Relaxed structures from a DFT study of an adlayer of NbCp on Si-terminated NbSi2(10-12)

They can include metastable forms and reference structures, such as a clean host or a free molecule. Learned potentials proposed many of the starting structures, and made any amorphous part.

A slab (C30H30Nb42Si80), relaxed in rev-vdW-DF2 with the first 60 atoms held:
182
Lattice="14.3393 0 0 -1.4309 14.2677 0 0 0 27.5" pbc="T T F"
Si 10.837 1.617 6
Si 6.56 2.243 6.037
Si -0.275 5.184 6
Si 9.787 5.81 6.037
Si 2.952 8.751 6
Si 13.014 9.377 6.037
Si 6.179 12.318 6
Si 1.902 12.944 6.037
Si 13.782 0.504 6.487
Si 2.67 4.071 6.487
Si 5.897 7.638 6.487
Si 9.124 11.205 6.487
Nb 8.364 0.541 6.881
Si 4.105 1.081 6.863
Nb 11.592 4.108 6.881
Si 7.332 4.648 6.863
Nb 0.479 7.675 6.881
Si 10.559 8.215 6.863
Nb 3.706 11.241 6.881
Si -0.553 11.782 6.863
Nb 0.284 2.986 7.313
Nb 3.511 6.553 7.313
Nb 6.738 10.12 7.313
Nb 9.965 13.687 7.313
Nb 1.702 0.082 7.744
Nb 4.929 3.648 7.744
Nb 8.156 7.215 7.744
Nb 11.384 10.782 7.744
Si 9.119 3.031 7.763
Si 12.346 6.598 7.763
Si 1.234 10.165 7.763
Si 4.461 13.732 7.763
Si 12.238 1.901 8.138
Si 1.126 5.468 8.138
Si 4.353 9.035 8.138
Si 7.58 12.602 8.138
Si 6.803 2.023 8.588
Si 2.526 2.649 8.626
Si 10.03 5.59 8.588
Si 5.753 6.216 8.626
Si 13.257 9.157 8.588
Si 8.981 9.783 8.626
Si 2.145 12.724 8.588
Si 12.208 13.35 8.626
Si 9.748 0.911 9.076
Si 12.975 4.478 9.076
Si 1.863 8.045 9.076
Si 5.09 11.611 9.076
Nb 4.331 0.947 9.47
Si 0.071 1.487 9.451
Nb 7.558 4.514 9.47
Si 3.298 5.054 9.451
Nb 10.785 8.081 9.47
Si 6.525 8.621 9.451
Nb -0.327 11.648 9.47
Si 9.753 12.188 9.451
Nb 10.589 3.393 9.901
Nb -0.523 6.959 9.901
Nb 2.704 10.526 9.901
Nb 5.931 14.093 9.901
Nb 12.011 0.473 10.311
Nb 0.879 4.044 10.326
Si 8.308 6.995 10.32
Nb 4.106 7.599 10.295
Si 11.562 10.56 10.317
Si 0.425 14.113 10.305
Si 5.119 3.445 10.36
Nb 7.347 11.203 10.37
Si 8.206 2.297 10.732
Si 11.426 5.872 10.708
Si 0.318 9.427 10.752
Si 3.58 12.992 10.756
Si 2.806 2.454 11.061
Si 12.438 13.104 11.146
Si 8.175 13.744 11.134
Si 12.829 3.029 11.219
Si 1.744 6.577 11.212
Si 9.21 9.576 11.179
Si 4.956 10.203 11.171
Si 5.99 6.039 11.275
Si 5.682 1.353 11.673
Si 8.928 4.924 11.724
Si 12.132 8.486 11.729
Si 1.087 11.991 11.715
Nb 0.388 1.428 12.03
Si 10.397 1.84 12.027
Si 13.541 5.424 11.991
Nb 6.778 8.532 11.99
Si 2.491 8.966 12.038
Nb 10.056 12.12 11.994
Nb 3.571 4.895 12.052
Si 5.764 12.617 12.286
Nb 3.275 0.195 12.405
Nb 9.805 7.362 12.422
Nb 6.625 3.826 12.465
Nb 13.031 10.914 12.462
Nb 0.025 7.898 12.839
Nb 7.934 0.894 12.891
Nb 11.169 4.398 12.855
Si 4.339 7.376 12.922
Nb 3.363 11.492 12.893
Si 12.352 0.306 12.98
Si 1.083 4 13.015
Si 7.807 11.005 13.063
Si -0.727 13.46 13.202
Si 7.453 6.337 13.334
Si 10.452 9.856 13.253
Si 2.844 2.515 13.426
Si 8.323 13.461 13.501
Si 11.999 6.791 13.63
Si 5.148 9.727 13.606
Si 12.953 2.768 13.728
Si 8.93 3.201 13.705
Si 1.874 6.36 13.725
Si 4.029 13.839 13.834
Si 0.723 10.058 13.935
Nb 5.217 2.124 14.221
Nb 8.204 8.74 14.43
Nb 1.142 12.414 14.515
Nb 10.651 1.453 14.631
Nb 13.805 5.29 14.593
Nb 2.889 8.786 14.646
H 6.853 4.566 15.385
H 4.179 4.822 15.485
C 6.155 3.807 15.726
H 0.507 0.2 15.799
C 4.749 3.957 15.817
H 5.105 6.956 15.853
H 11.033 8.412 15.875
H 8.707 12.836 15.973
H 3.12 0.68 16.076
C -0.18 13.746 16.129
H 11.236 13.771 16.058
C 6.49 2.512 16.22
C 4.363 7.669 16.207
C 9.994 8.57 16.151
H 5.492 9.612 16.226
H 9.849 10.809 16.169
C 9.005 13.855 16.213
C 11.772 0.07 16.3
H 7.496 2.118 16.29
C 9.362 9.845 16.291
C 1.199 14.014 16.303
H -0.122 2.804 16.413
C 4.212 2.768 16.383
H 9.208 6.493 16.384
C 9.039 7.566 16.428
C 4.564 9.071 16.377
H 12.978 11.855 16.407
C -0.33 3.865 16.524
H 11.76 4.016 16.544
C -0.412 12.383 16.47
C 9.558 0.624 16.646
C 5.286 1.869 16.634
H 3.161 2.601 16.61
C 12.728 4.497 16.621
H 1.735 4.679 16.627
C 0.666 4.871 16.629
C 3.034 7.371 16.614
H 8.479 0.527 16.72
H 2.61 6.38 16.678
C 7.804 8.208 16.742
C 8.012 9.622 16.669
C 11.72 1.394 16.82
C 12.942 5.886 16.793
C 0.003 6.128 16.783
C 1.833 12.817 16.758
H 12.167 6.639 16.907
H 0.464 7.101 16.864
C 3.358 9.636 16.862
H 7.288 10.401 16.894
C 0.823 11.814 16.862
C 10.354 1.741 17.028
C 2.406 8.587 17.013
H 2.886 12.717 17.008
H 5.208 0.885 17.086
H 12.575 1.995 17.093
H 6.891 7.707 17.051
H 3.211 10.683 17.095
H 0.959 10.788 17.182
H 9.984 2.68 17.433
H 1.409 8.694 17.428

A slab (C35H35Nb43Si80), relaxed in rev-vdW-DF2 with the first 60 atoms held:
193
Lattice="14.3393 0 0 -1.4309 14.2677 0 0 0 27.5" pbc="T T F"
Si 10.837 1.617 6
Si 6.56 2.243 6.037
Si -0.275 5.184 6
Si 9.787 5.81 6.037
Si 2.952 8.751 6
Si 13.014 9.377 6.037
Si 6.179 12.318 6
Si 1.902 12.944 6.037
Si 13.782 0.504 6.487
Si 2.67 4.071 6.487
Si 5.897 7.638 6.487
Si 9.124 11.205 6.487
Nb 8.364 0.541 6.881
Si 4.105 1.081 6.863
Nb 11.592 4.108 6.881
Si 7.332 4.648 6.863
Nb 0.479 7.675 6.881
Si 10.559 8.215 6.863
Nb 3.706 11.241 6.881
Si -0.553 11.782 6.863
Nb 0.284 2.986 7.313
Nb 3.511 6.553 7.313
Nb 6.738 10.12 7.313
Nb 9.965 13.687 7.313
Nb 1.702 0.082 7.744
Nb 4.929 3.648 7.744
Nb 8.156 7.215 7.744
Nb 11.384 10.782 7.744
Si 9.119 3.031 7.763
Si 12.346 6.598 7.763
Si 1.234 10.165 7.763
Si 4.461 13.732 7.763
Si 12.238 1.901 8.138
Si 1.126 5.468 8.138
Si 4.353 9.035 8.138
Si 7.58 12.602 8.138
Si 6.803 2.023 8.588
Si 2.526 2.649 8.626
Si 10.03 5.59 8.588
Si 5.753 6.216 8.626
Si 13.257 9.157 8.588
Si 8.981 9.783 8.626
Si 2.145 12.724 8.588
Si 12.208 13.35 8.626
Si 9.748 0.911 9.076
Si 12.975 4.478 9.076
Si 1.863 8.045 9.076
Si 5.09 11.611 9.076
Nb 4.331 0.947 9.47
Si 0.071 1.487 9.451
Nb 7.558 4.514 9.47
Si 3.298 5.054 9.451
Nb 10.785 8.081 9.47
Si 6.525 8.621 9.451
Nb -0.327 11.648 9.47
Si 9.753 12.188 9.451
Nb 10.589 3.393 9.901
Nb -0.523 6.959 9.901
Nb 2.704 10.526 9.901
Nb 5.931 14.093 9.901
Nb 12.001 0.469 10.308
Si 5.071 3.433 10.317
Nb 0.892 4.058 10.329
Si 8.314 6.999 10.317
Si 11.546 10.552 10.329
Nb 7.345 11.166 10.327
Nb 4.121 7.633 10.374
Si 0.48 14.121 10.352
Si 8.209 2.303 10.703
Si 11.454 5.859 10.733
Si 3.539 13.018 10.739
Si 0.298 9.439 10.785
Si 12.829 3.054 11.126
Si 12.393 13.073 11.105
Si 5.966 6 11.171
Si 9.184 9.533 11.199
Si 4.944 10.182 11.233
Si 8.156 13.751 11.199
Si 2.786 2.455 11.285
Si 1.734 6.615 11.264
Si 5.649 1.337 11.743
Si 8.923 4.92 11.699
Si 1.071 11.95 11.716
Si 12.137 8.448 11.756
Nb 0.29 1.389 11.973
Si 10.369 1.824 12
Nb 3.576 4.95 11.995
Nb 6.782 8.521 12.036
Nb 10.01 12.147 11.999
Si 5.741 12.557 12.017
Si 13.652 5.447 12.136
Si 2.438 9.054 12.081
Nb 6.568 3.769 12.386
Nb 9.773 7.338 12.447
Nb 3.289 0.213 12.54
Nb 12.972 10.924 12.469
Nb 7.928 0.858 12.839
Nb 11.143 4.331 12.812
Si 1.112 3.874 12.917
Nb 0.09 7.911 12.872
Nb 3.341 11.589 12.898
Si 12.288 0.257 13.008
Si 7.688 11.087 12.986
Si 4.422 7.447 13.145
Si -0.795 13.448 13.137
Si 7.296 6.247 13.195
Si 10.395 9.982 13.247
Si 4.259 2.787 13.407
Si 12.951 2.586 13.508
Si 8.795 3.218 13.56
Si 12.112 6.502 13.676
Si 5.043 9.891 13.731
Si 8.374 13.609 13.694
Si 4.236 13.957 13.661
Si 2.148 6.375 13.827
Nb 0.921 12.177 14.419
Si -0.082 9.851 14.479
Nb 10.702 1.909 14.62
Nb 5.192 5.089 14.61
Nb 6.099 12.397 14.596
Nb 11.954 8.71 14.687
Nb 2.494 9.059 14.682
H 2.537 0.962 14.895
Nb 2.551 4.102 14.93
C 2.427 0.033 15.463
H 0.628 1.885 15.512
H 8.226 5.403 15.524
H 13.865 4.332 15.584
H -1.248 14.053 15.659
H 7.095 2.962 15.849
H 9.12 8.968 15.938
C -0.243 13.697 15.874
C 7.25 5.2 15.962
H 3.106 13.86 16.046
C 0.997 2.718 16.1
C 6.664 3.915 16.144
C 0.414 4.013 16.125
C 2.051 13.611 16.12
H 10.274 6.572 16.248
H 8.198 10.77 16.233
H 11.834 4.287 16.325
H 2.975 6.501 16.305
C 10.135 8.804 16.287
C 10.744 7.533 16.44
C 7.378 11.454 16.422
H 8.403 13.427 16.412
C 11.402 3.306 16.497
C 6.374 6.173 16.512
H 6.563 7.244 16.52
C 2.774 7.542 16.518
C 7.485 12.868 16.51
H 13.185 1.944 16.559
C 12.111 2.069 16.585
H 0.529 7.642 16.603
H 4.824 8.386 16.607
C 11.092 9.804 16.646
H 10.934 10.88 16.625
C 10.029 3.034 16.719
C 1.493 8.129 16.7
C 3.755 8.551 16.669
H 5.642 10.093 16.702
C 6.023 11.102 16.657
C 0.069 12.602 16.717
C 11.168 1.041 16.848
H 9.23 3.767 16.753
C 5.426 4.096 16.821
C 6.191 13.394 16.778
H 7.338 0.17 16.884
C 9.879 1.642 16.93
C 2.17 2.74 16.908
C 1.221 4.831 16.946
C 12.078 7.736 16.905
C 3.082 9.77 16.945
C 5.285 12.302 16.87
C 1.485 12.56 16.868
H 11.427 0.002 17.033
C 5.25 5.494 17.043
C 12.29 9.137 17.042
C 1.69 9.5 16.978
H 2.822 1.895 17.113
H 12.79 6.948 17.142
H 3.553 10.721 17.129
H 4.233 12.401 17.1
H 8.948 1.146 17.167
H 4.79 3.293 17.174
H 1.019 5.858 17.213
H 0.901 10.204 17.201
H -0.656 11.952 17.199
C 2.305 4.055 17.427
H 13.182 9.608 17.44
H 2.025 11.885 17.518
H 4.433 5.961 17.581
H 3.063 4.392 18.128

A slab (C35H35Nb43Si80), relaxed in rev-vdW-DF2 with the first 60 atoms held:
193
Lattice="14.3393 0 0 -1.4309 14.2677 0 0 0 27.5" pbc="T T F"
Si 10.837 1.617 6
Si 6.56 2.243 6.037
Si -0.275 5.184 6
Si 9.787 5.81 6.037
Si 2.952 8.751 6
Si 13.014 9.377 6.037
Si 6.179 12.318 6
Si 1.902 12.944 6.037
Si 13.782 0.504 6.487
Si 2.67 4.071 6.487
Si 5.897 7.638 6.487
Si 9.124 11.205 6.487
Nb 8.364 0.541 6.881
Si 4.105 1.081 6.863
Nb 11.592 4.108 6.881
Si 7.332 4.648 6.863
Nb 0.479 7.675 6.881
Si 10.559 8.215 6.863
Nb 3.706 11.241 6.881
Si -0.553 11.782 6.863
Nb 0.284 2.986 7.313
Nb 3.511 6.553 7.313
Nb 6.738 10.12 7.313
Nb 9.965 13.687 7.313
Nb 1.702 0.082 7.744
Nb 4.929 3.648 7.744
Nb 8.156 7.215 7.744
Nb 11.384 10.782 7.744
Si 9.119 3.031 7.763
Si 12.346 6.598 7.763
Si 1.234 10.165 7.763
Si 4.461 13.732 7.763
Si 12.238 1.901 8.138
Si 1.126 5.468 8.138
Si 4.353 9.035 8.138
Si 7.58 12.602 8.138
Si 6.803 2.023 8.588
Si 2.526 2.649 8.626
Si 10.03 5.59 8.588
Si 5.753 6.216 8.626
Si 13.257 9.157 8.588
Si 8.981 9.783 8.626
Si 2.145 12.724 8.588
Si 12.208 13.35 8.626
Si 9.748 0.911 9.076
Si 12.975 4.478 9.076
Si 1.863 8.045 9.076
Si 5.09 11.611 9.076
Nb 4.331 0.947 9.47
Si 0.071 1.487 9.451
Nb 7.558 4.514 9.47
Si 3.298 5.054 9.451
Nb 10.785 8.081 9.47
Si 6.525 8.621 9.451
Nb -0.327 11.648 9.47
Si 9.753 12.188 9.451
Nb 10.589 3.393 9.901
Nb -0.523 6.959 9.901
Nb 2.704 10.526 9.901
Nb 5.931 14.093 9.901
Nb 12.001 0.467 10.307
Si 5.071 3.431 10.317
Nb 0.892 4.057 10.327
Si 8.313 6.999 10.317
Si 11.547 10.551 10.329
Nb 7.345 11.165 10.325
Nb 4.12 7.631 10.375
Si 0.48 14.119 10.352
Si 8.208 2.303 10.704
Si 11.453 5.859 10.733
Si 3.538 13.017 10.74
Si 0.298 9.438 10.786
Si 12.83 3.051 11.125
Si 12.395 13.073 11.109
Si 5.967 5.998 11.171
Si 9.185 9.532 11.199
Si 4.944 10.179 11.23
Si 8.157 13.749 11.2
Si 2.785 2.453 11.283
Si 1.735 6.613 11.263
Si 5.651 1.334 11.742
Si 8.921 4.919 11.701
Si 1.072 11.949 11.718
Si 12.136 8.447 11.757
Nb 0.291 1.387 11.975
Si 10.368 1.821 11.999
Nb 3.575 4.946 11.995
Nb 6.783 8.519 12.035
Nb 10.011 12.145 11.998
Si 5.741 12.555 12.015
Si 13.649 5.446 12.134
Si 2.437 9.051 12.083
Nb 6.567 3.768 12.387
Nb 9.772 7.337 12.448
Nb 3.29 0.213 12.539
Nb 12.973 10.922 12.471
Nb 7.928 0.855 12.839
Nb 11.143 4.328 12.811
Si 1.108 3.873 12.91
Nb 0.088 7.908 12.871
Nb 3.342 11.586 12.899
Si 12.289 0.251 13.008
Si 7.688 11.082 12.98
Si 4.424 7.435 13.149
Si -0.788 13.447 13.143
Si 7.289 6.246 13.2
Si 10.398 9.981 13.246
Si 4.259 2.78 13.404
Si 12.945 2.58 13.506
Si 8.797 3.214 13.562
Si 12.111 6.497 13.677
Si 5.038 9.881 13.726
Si 8.372 13.602 13.695
Si 4.238 13.953 13.664
Si 2.141 6.366 13.821
Nb 0.926 12.166 14.424
Si -0.085 9.844 14.484
Nb 10.699 1.893 14.618
Nb 5.188 5.07 14.616
Nb 6.101 12.383 14.591
Nb 11.95 8.704 14.69
Nb 2.494 9.044 14.687
H 2.548 0.945 14.918
Nb 2.542 4.088 14.924
C 2.44 0.014 15.484
H 0.634 1.857 15.504
H 8.225 5.355 15.533
H 13.848 4.293 15.566
H -1.235 14.033 15.686
H 7.073 2.922 15.85
H 9.097 8.864 15.919
C -0.228 13.677 15.896
C 7.247 5.159 15.971
C 0.993 2.694 16.092
C 6.651 3.878 16.147
C 0.399 3.984 16.11
C 2.067 13.586 16.129
H 3.122 13.833 16.052
H 8.195 10.704 16.181
H 2.955 6.465 16.294
H 10.339 6.517 16.263
C 10.116 8.741 16.276
H 11.818 4.25 16.36
C 10.771 7.497 16.447
C 7.379 11.388 16.39
H 8.415 13.355 16.433
C 11.392 3.263 16.516
C 6.378 6.137 16.521
H 6.575 7.207 16.534
C 2.758 7.505 16.511
C 7.494 12.799 16.515
H 13.186 1.916 16.553
C 12.111 2.031 16.583
H 0.513 7.622 16.579
H 4.813 8.331 16.627
C 11.032 9.781 16.632
H 5.636 10.03 16.631
H 10.833 10.851 16.601
C 6.022 11.038 16.615
C 10.021 2.977 16.734
C 1.48 8.1 16.69
C 3.745 8.505 16.68
C 0.087 12.576 16.729
C 11.178 0.99 16.828
H 9.216 3.702 16.781
C 5.412 4.067 16.822
C 6.202 13.325 16.797
H 7.354 0.098 16.934
C 9.883 1.58 16.921
C 2.162 2.729 16.905
C 1.194 4.811 16.933
C 12.093 7.755 16.919
C 5.291 12.236 16.859
C 1.503 12.529 16.872
C 5.246 5.466 17.047
C 12.251 9.165 17.043
C 1.684 9.466 16.986
C 3.079 9.726 16.967
H 10.015 14.218 16.992
H 8.956 1.072 17.146
H 2.82 1.891 17.115
H 4.238 12.336 17.086
H 4.769 3.269 17.172
H 0.98 5.837 17.195
H 12.831 6.996 17.17
H 0.899 10.173 17.213
H 3.559 10.666 17.176
H -0.638 11.924 17.212
C 2.284 4.047 17.421
H 13.123 9.673 17.44
H 2.046 11.849 17.513
H 4.431 5.938 17.583
H 3.036 4.393 18.123

A slab (C40H40Nb44Si80), relaxed in rev-vdW-DF2 with the first 60 atoms held:
204
Lattice="14.3393 0 0 -1.4309 14.2677 0 0 0 27.5" pbc="T T F"
Si 10.837 1.617 6
Si 6.56 2.243 6.037
Si -0.275 5.184 6
Si 9.787 5.81 6.037
Si 2.952 8.751 6
Si 13.014 9.377 6.037
Si 6.179 12.318 6
Si 1.902 12.944 6.037
Si 13.782 0.504 6.487
Si 2.67 4.071 6.487
Si 5.897 7.638 6.487
Si 9.124 11.205 6.487
Nb 8.364 0.541 6.881
Si 4.105 1.081 6.863
Nb 11.592 4.108 6.881
Si 7.332 4.648 6.863
Nb 0.479 7.675 6.881
Si 10.559 8.215 6.863
Nb 3.706 11.241 6.881
Si -0.553 11.782 6.863
Nb 0.284 2.986 7.313
Nb 3.511 6.553 7.313
Nb 6.738 10.12 7.313
Nb 9.965 13.687 7.313
Nb 1.702 0.082 7.744
Nb 4.929 3.648 7.744
Nb 8.156 7.215 7.744
Nb 11.384 10.782 7.744
Si 9.119 3.031 7.763
Si 12.346 6.598 7.763
Si 1.234 10.165 7.763
Si 4.461 13.732 7.763
Si 12.238 1.901 8.138
Si 1.126 5.468 8.138
Si 4.353 9.035 8.138
Si 7.58 12.602 8.138
Si 6.803 2.023 8.588
Si 2.526 2.649 8.626
Si 10.03 5.59 8.588
Si 5.753 6.216 8.626
Si 13.257 9.157 8.588
Si 8.981 9.783 8.626
Si 2.145 12.724 8.588
Si 12.208 13.35 8.626
Si 9.748 0.911 9.076
Si 12.975 4.478 9.076
Si 1.863 8.045 9.076
Si 5.09 11.611 9.076
Nb 4.331 0.947 9.47
Si 0.071 1.487 9.451
Nb 7.558 4.514 9.47
Si 3.298 5.054 9.451
Nb 10.785 8.081 9.47
Si 6.525 8.621 9.451
Nb -0.327 11.648 9.47
Si 9.753 12.188 9.451
Nb 10.589 3.393 9.901
Nb -0.523 6.959 9.901
Nb 2.704 10.526 9.901
Nb 5.931 14.093 9.901
Nb 12.009 0.479 10.335
Si 5.07 3.443 10.323
Nb 0.874 4.058 10.312
Si 8.292 7.013 10.323
Nb 4.124 7.613 10.335
Si 11.524 10.577 10.323
Nb 7.328 11.192 10.312
Si 0.407 14.147 10.323
Si 8.24 2.302 10.731
Si 11.428 5.863 10.726
Si 0.355 9.436 10.731
Si 3.544 12.997 10.726
Si 2.703 2.442 11.249
Si 12.843 3.049 11.245
Si 5.984 5.981 11.167
Si 1.715 6.634 11.247
Si 9.157 9.576 11.249
Si 4.957 10.183 11.245
Si 12.438 13.114 11.166
Si 8.17 13.768 11.247
Si 5.742 1.329 11.67
Si 8.924 4.93 11.736
Si 12.195 8.463 11.67
Si 1.039 12.064 11.736
Nb 0.29 1.362 12.046
Nb 3.507 4.952 11.975
Si 13.611 5.433 12.019
Nb 6.744 8.496 12.047
Nb 9.962 12.085 11.975
Si 5.725 12.567 12.019
Si 10.432 1.826 12.073
Si 2.547 8.96 12.072
Nb 3.351 0.23 12.396
Nb 6.581 3.741 12.413
Nb 9.805 7.364 12.396
Nb 13.035 10.875 12.412
Nb 7.995 0.823 12.884
Nb 11.198 4.418 12.884
Nb 0.11 7.957 12.884
Nb 3.313 11.552 12.884
Si 12.238 0.195 13.008
Si 1.054 3.97 12.972
Si 4.352 7.329 13.009
Si 7.508 11.104 12.971
Si 4.243 2.754 13.181
Si 10.696 9.888 13.181
Si 7.057 6.168 13.336
Si -0.83 13.302 13.336
Si 8.861 3.266 13.576
Si 11.997 6.905 13.576
Si 0.975 10.401 13.575
Si 4.112 14.039 13.576
Si 13.12 2.876 13.845
Si 5.234 10.01 13.846
Si 1.985 6.256 13.895
Si 8.439 13.389 13.896
Nb 4.703 5.092 14.592
Nb 11.155 12.228 14.594
Nb 10.663 1.776 14.715
Nb 13.766 5.477 14.655
Nb 2.777 8.911 14.715
Nb 5.88 12.611 14.655
H 2.539 1.062 14.812
H 8.993 8.195 14.814
Nb 13.808 0.642 15.006
Nb 5.923 7.776 15.006
C 1.794 1.026 15.606
C 8.248 8.16 15.607
H 3.605 2.342 15.743
H 1.11 3.14 15.717
H 10.056 9.477 15.743
H 7.564 10.274 15.717
H 7.925 1.167 15.822
H 6.281 2.617 15.802
H 10.973 5.074 15.827
H 0.038 8.299 15.82
H 12.732 9.749 15.799
H 3.086 12.212 15.826
C 4.14 3.23 16.044
C 10.593 10.365 16.044
C 1.04 2.122 16.09
C 5.557 3.351 16.142
C 7.493 9.257 16.09
C 12.01 10.484 16.141
C 8.886 1.452 16.235
C 11.974 5.257 16.21
H 8.31 6.016 16.185
C 0.999 8.585 16.234
C 4.087 12.394 16.209
H 0.427 13.149 16.181
C 7.873 7.001 16.333
C -0.01 14.133 16.331
H 12.845 3.209 16.376
H 8.687 3.673 16.424
H 4.956 10.345 16.376
H 0.797 10.806 16.421
C 12.965 4.274 16.503
C 1.399 9.91 16.55
C 5.078 11.409 16.503
H 5.513 0.342 16.552
C 9.94 0.568 16.619
C 9.288 2.776 16.552
C 3.558 4.414 16.578
C 12.494 6.522 16.6
H 2.028 6.622 16.578
H 11.967 7.473 16.552
C 2.054 7.702 16.618
C 10.012 11.548 16.58
C 4.609 13.658 16.599
H 8.481 13.755 16.578
H 2.495 4.607 16.667
H 8.949 11.741 16.672
C 5.841 4.586 16.753
C 12.295 11.719 16.753
H 6.833 4.93 17.006
C 4.611 5.262 17.023
H -1.051 12.062 17.004
C 11.067 12.395 17.024
C 11.006 1.359 17.129
C 0.21 1.64 17.147
C 10.574 2.715 17.12
C -0.247 4.932 17.065
C -0.563 6.309 17.15
C 3.119 8.495 17.129
C 6.662 8.776 17.147
C 2.685 9.851 17.119
C 6.205 12.066 17.066
C 5.891 13.444 17.15
C 0.446 0.251 17.289
C 6.898 7.387 17.29
H 0.634 4.455 17.485
H 3.212 10.687 17.55
H 7.085 11.589 17.485
H 11.921 0.996 17.583
H 11.103 3.551 17.552
H 4.477 6.18 17.58
H 0.042 7.06 17.636
H 4.034 8.133 17.584
H 10.934 13.313 17.583
H 6.496 14.194 17.635
H 13.903 2.231 17.786
H 6.015 9.367 17.785
H 12.911 13.885 18.049
H 6.453 6.754 18.05
